Computed properties of Li2TeBr4I2 (I4/m)

Li2TeBr4I2 was modelled from K2TeBr4I2 (I4/m; itself a constructed crystal) by replacing K by Li.

Structure relaxed by HSE06 in our DFT code. Relaxed separately: r2SCAN (our DFT code) and the machine-learned potential MACE-MPA-0.

Computing times, on virtual CPUs of a shared Intel Xeon server
Method | k-points | One run
HSE06 (our DFT code) | 6×6×6 | 69 s on 8 CPUs
HSE06 (VASP) | 2×2×2 | not given
r2SCAN (our DFT code) | 6×6×6 | 2.4 min on 1 CPU
r2SCAN-L (VASP) | 6×6×6 | not given
MACE-MPA-0 | n/a | under 1 s on 1 CPU
One run is the wall time to compute the 9-atom cell from scratch, at fixed geometry with those k-points, plus any analysis of its bands, orbitals and charges, which differs between methods. Semilocal runs correct the energies, forces and stresses of HSE06 (VASP) for a coarse k-mesh, and a single run's time leaves them out.

An atom moved by 1.0 Å as the cell relaxed, so its bonds may not be those that it was built with. The cell's proportions changed by 41% as it relaxed. Spin-orbit coupling is left out of the properties listed below, though the crystal holds I and Te. The formation energy's elemental references include the Br2 molecule and the I2 molecule.

Property | Method and value
Band gap (eV) | HSE06 gives 1.05, r2SCAN gives 0.94
Formation energy (eV/atom) | HSE06 gives −0.828, r2SCAN gives −0.930, MACE-MPA-0 gives −0.914
Volume per atom (Å³) | HSE06 gives 37.15, r2SCAN gives 36.63, MACE-MPA-0 gives 38.25
Harmonic-mean electron mass (m_e) | r2SCAN gives 0.508
Harmonic-mean hole mass (m_e) | r2SCAN gives 0.12

In HSE06 the gap is indirect; the conduction edge is mainly Te p and Br p. Local-orbital PBEsol in the program SIESTA disagrees on the harmonic-mean electron mass, giving 0.106 m_e.

At 0 K, PBEsol in our DFT code finds it unstable, with imaginary vibration at the zone centre (down to 30i cm⁻¹).

data_Li2TeBr4I2
_symmetry_space_group_name_H-M 'I4/m'
_symmetry_Int_Tables_number 87
_cell_length_a 8.591
_cell_length_b 8.591
_cell_length_c 9.059
_cell_angle_alpha 90
_cell_angle_beta 90
_cell_angle_gamma 90
loop_
_atom_site_label
_atom_site_fract_x
_atom_site_fract_y
_atom_site_fract_z
Li1 0 0.5 0.25
Br1 0.0407 0.3162 0
Te1 0 0 0
I1 0 0 0.3182